Relaxed point defects in CdMgZnBi2Br12 (P312)

Each is one defect in a periodic cell, named by the atoms that it adds and removes. Nearby atoms may have rearranged, and its site needn't be the most stable one. Unless it was free, the lattice is the bulk crystal's, which may come from another functional.

Pb in place of one Bi atom (Bi15Br96Cd8Mg8PbZn8, charge -1), relaxed in r2SCAN+rVV10:
136
Lattice="-10.2386 -5.9112 -12.7134 -10.2386 -5.9112 12.7134 -17.0643 5.9112 0" pbc="T T T"
Br -18.269 -3.875 -11.23
Br -21.628 -2.08 -11.239
Br -24.937 0.034 -11.236
Br -19.295 -5.92 -8.057
Br -12.477 -5.925 -8.07
Br -22.761 -4.015 -8.051
Br -15.938 -3.985 -8.058
Br -9.221 -3.946 -8.12
Br -26.191 -1.924 -8.062
Br -19.342 -1.946 -8.066
Br -12.56 -1.922 -8.051
Br -22.683 -0.113 -8.121
Bi -20.495 -3.933 -6.371
Bi -13.619 -3.924 -6.371
Bi -30.711 -1.971 -6.357
Bi -17.052 -1.98 -6.358
Bi -10.176 -2.005 -6.356
Bi -23.885 -1.91 -6.359
Pb -23.884 1.964 -6.356
Bi -27.268 -3.933 -6.343
Br -18.181 -7.851 -4.654
Br -14.821 -5.915 -4.657
Br -31.835 -3.981 -4.653
Br -25.004 -4.015 -4.663
Br -18.175 -3.976 -4.656
Br -11.341 -3.994 -4.652
Br -21.578 -1.929 -4.652
Br -11.437 0.02 -4.663
Br -21.648 -5.912 -4.648
Br -28.429 -1.941 -4.646
Br -14.757 -1.945 -4.649
Br -8.017 -1.863 -4.595
Br -25.087 -0.112 -4.594
Br -18.224 -0.011 -4.646
Br -21.485 1.963 -4.595
Br -19.268 -9.786 -1.482
Br -22.734 -7.972 -1.486
Br -15.908 -7.978 -1.483
Br -33.086 -5.883 -1.483
Br -26.258 -5.879 -1.479
Br -19.432 -5.877 -1.48
Br -12.605 -5.884 -1.486
Br -29.506 -3.875 -1.479
Br -22.671 -3.874 -1.476
Br -15.849 -3.872 -1.477
Br -9.026 -3.877 -1.48
Br -26.151 -2.078 -1.472
Br -19.321 -2.067 -1.481
Br -12.496 -2.068 -1.485
Br -5.672 -2.067 -1.481
Br -22.844 0.031 -1.481
Br -16.018 0.033 -1.478
Br -9.2 0.041 -1.474
Br -19.255 2.037 -1.473
Br -12.439 2.036 -1.478
Br -15.908 3.843 -1.479
Zn -23.882 -9.852 -0.002
Zn -17.068 -9.854 -0.004
Mg -27.302 -7.879 0
Mg -20.479 -7.881 0
Mg -13.654 -7.882 0.002
Cd -30.718 -5.913 0.002
Cd -23.89 -5.911 0
Cd -17.061 -5.912 0.001
Cd -10.24 -5.913 -0.001
Zn -27.307 -3.941 0.002
Zn -20.468 -3.941 0.005
Zn -13.642 -3.943 -0.002
Zn -6.829 -3.943 -0.007
Mg -23.891 -1.971 0
Mg -17.066 -1.969 0
Mg -10.241 -1.97 -0.003
Mg -3.415 -1.971 -0.002
Cd -20.477 0.002 -0.001
Cd -13.648 0.002 0
Cd -6.826 -0.001 -0.003
Cd -0.002 -0.001 0
Zn -17.069 1.972 0.003
Zn -10.231 1.969 0.005
Mg -13.652 3.94 0.002
Br -21.696 -9.786 1.475
Br -25.047 -7.981 1.477
Br -18.22 -7.982 1.475
Br -28.348 -5.879 1.483
Br -21.519 -5.879 1.482
Br -14.69 -5.87 1.473
Br -31.932 -3.88 1.478
Br -25.101 -3.878 1.484
Br -18.272 -3.876 1.484
Br -11.447 -3.875 1.482
Br -28.464 -2.069 1.484
Br -21.632 -2.07 1.481
Br -14.807 -2.068 1.475
Br -7.985 -2.071 1.476
Br -24.937 0.031 1.48
Br -18.109 0.029 1.484
Br -11.284 0.027 1.483
Br -4.458 0.032 1.479
Br -21.691 2.035 1.48
Br -14.868 2.035 1.482
Br -18.223 3.846 1.484
Br -15.865 -7.777 4.596
Br -19.279 -5.909 4.65
Br -22.766 -3.977 4.648
Br -15.943 -3.962 4.646
Br -26.18 -1.944 4.649
Br -15.886 0.006 4.647
Br -26.13 -5.918 4.654
Br -12.442 -5.899 4.662
Br -29.601 -3.996 4.651
Br -9.122 -3.975 4.654
Br -19.354 -1.937 4.655
Br -12.533 -1.938 4.655
Br -5.711 -1.942 4.653
Br -22.711 -0.004 4.652
Br -19.356 1.938 4.658
Bi -13.644 -3.976 6.344
Bi -20.473 -3.971 6.369
Bi -27.323 -3.926 6.369
Bi -30.771 -2.009 6.357
Bi -23.886 -1.985 6.359
Bi -17.064 -1.962 6.358
Bi -10.247 -1.966 6.354
Bi -23.89 1.965 6.356
Br -14.842 -5.912 8.063
Br -25.002 -3.979 8.058
Br -18.177 -3.963 8.066
Br -11.355 -3.975 8.064
Br -28.387 -1.923 8.051
Br -21.594 -1.937 8.055
Br -14.772 -1.945 8.058
Br -25.063 -0.007 8.06
Br -18.243 0.005 8.058
Br -12.609 -5.883 11.227
Br -15.846 -3.874 11.236
Br -19.317 -2.065 11.232

Pb in place of one Bi atom (Bi15Br96Cd8Mg8PbZn8, charge +1), relaxed in r2SCAN+rVV10:
136
Lattice="-10.2386 -5.9112 -12.7134 -10.2386 -5.9112 12.7134 -17.0643 5.9112 0" pbc="T T T"
Br -18.279 -3.877 -11.234
Br -21.638 -2.055 -11.226
Br -24.935 0.029 -11.24
Br -19.303 -5.909 -8.067
Br -12.459 -5.906 -8.053
Br -15.945 -3.966 -8.061
Br -22.782 -3.94 -8.066
Br -26.176 -1.95 -8.064
Br -19.372 -1.926 -8.056
Br -12.494 -1.949 -8.07
Br -9.01 -4.02 -8.023
Br -22.721 0.104 -8.017
Bi -13.652 -7.88 -6.358
Bi -27.321 -3.949 -6.373
Bi -23.893 -2.015 -6.359
Bi -17.075 -1.962 -6.358
Bi -10.27 -1.952 -6.365
Pb -23.882 1.967 -6.382
Bi -13.661 -3.955 -6.344
Bi -20.457 -3.95 -6.346
Br -18.183 -7.848 -4.654
Br -21.655 -5.911 -4.656
Br -31.824 -3.971 -4.657
Br -18.18 -3.978 -4.651
Br -11.355 -3.963 -4.657
Br -7.839 -2.008 -4.733
Br -28.407 -1.93 -4.664
Br -21.61 -1.946 -4.655
Br -14.779 -1.932 -4.658
Br -18.258 0.007 -4.665
Br -11.38 -0.035 -4.651
Br -25.049 0.122 -4.726
Br -21.697 1.886 -4.733
Br -14.829 -5.909 -4.649
Br -24.998 -3.936 -4.649
Br -19.267 -9.788 -1.486
Br -22.734 -7.985 -1.475
Br -15.908 -7.979 -1.485
Br -33.086 -5.877 -1.485
Br -26.256 -5.877 -1.483
Br -19.433 -5.875 -1.48
Br -12.612 -5.873 -1.475
Br -29.504 -3.876 -1.489
Br -22.674 -3.877 -1.478
Br -15.846 -3.877 -1.478
Br -9.031 -3.874 -1.485
Br -26.141 -2.056 -1.491
Br -19.318 -2.067 -1.479
Br -12.493 -2.066 -1.476
Br -5.668 -2.068 -1.483
Br -22.849 0.032 -1.483
Br -16.021 0.034 -1.484
Br -9.185 0.025 -1.484
Br -19.281 2.034 -1.493
Br -12.428 2.034 -1.479
Br -15.91 3.842 -1.486
Zn -23.889 -9.852 0.006
Zn -17.071 -9.852 -0.011
Mg -27.301 -7.882 -0.001
Mg -20.477 -7.88 -0.003
Cd -30.715 -5.911 -0.007
Cd -23.887 -5.909 0
Cd -17.065 -5.911 -0.005
Cd -10.239 -5.911 0
Zn -27.31 -3.942 -0.011
Zn -20.472 -3.939 0.005
Zn -13.65 -3.938 0.006
Zn -6.833 -3.941 -0.005
Mg -30.715 -1.972 -0.005
Mg -23.888 -1.972 0
Mg -17.062 -1.969 -0.001
Mg -10.238 -1.97 0.002
Mg -3.415 -1.971 0
Cd -20.48 -0.003 0.001
Cd -13.653 -0.001 -0.001
Cd -6.821 0 0.002
Zn -17.071 1.968 -0.012
Zn -10.231 1.972 0.005
Mg -13.651 3.939 -0.006
Cd -17.065 5.909 -0.005
Br -21.677 -9.79 1.488
Br -25.043 -7.978 1.482
Br -18.222 -7.98 1.477
Br -28.348 -5.881 1.475
Br -21.519 -5.88 1.479
Br -14.703 -5.892 1.487
Br -31.932 -3.876 1.472
Br -25.113 -3.874 1.47
Br -18.274 -3.876 1.479
Br -11.452 -3.877 1.482
Br -28.456 -2.07 1.473
Br -21.633 -2.067 1.483
Br -14.806 -2.069 1.483
Br -7.98 -2.069 1.479
Br -24.934 0.034 1.476
Br -18.11 0.036 1.475
Br -11.278 0.037 1.479
Br -4.454 0.031 1.483
Br -21.696 2.034 1.475
Br -14.868 2.035 1.47
Br -18.22 3.837 1.473
Br -26.117 -5.914 4.646
Br -19.31 -5.92 4.645
Br -12.498 -5.933 4.64
Br -29.59 -3.96 4.646
Br -19.361 -1.936 4.648
Br -12.535 -1.935 4.65
Br -22.713 -0.002 4.65
Br -19.36 1.933 4.647
Br -16.029 -7.925 4.684
Br -22.773 -3.979 4.653
Br -15.949 -3.992 4.658
Br -9.118 -3.976 4.652
Br -26.184 -1.933 4.651
Br -5.7 -1.934 4.654
Br -15.888 -0.015 4.654
Bi -13.613 -7.857 6.344
Bi -27.28 -3.956 6.339
Bi -20.471 -3.927 6.34
Bi -13.65 -3.918 6.366
Bi -23.892 -1.964 6.352
Bi -17.063 -1.984 6.354
Bi -10.233 -1.974 6.357
Bi -23.886 1.969 6.356
Br -14.812 -5.917 8.05
Br -25.007 -3.978 8.058
Br -18.177 -3.994 8.052
Br -11.351 -3.977 8.057
Br -28.459 -1.95 8.056
Br -21.593 -1.947 8.062
Br -14.764 -1.932 8.061
Br -25.067 0.001 8.057
Br -18.234 -0.007 8.06
Br -12.609 -5.874 11.238
Br -15.85 -3.876 11.235
Br -19.321 -2.072 11.234
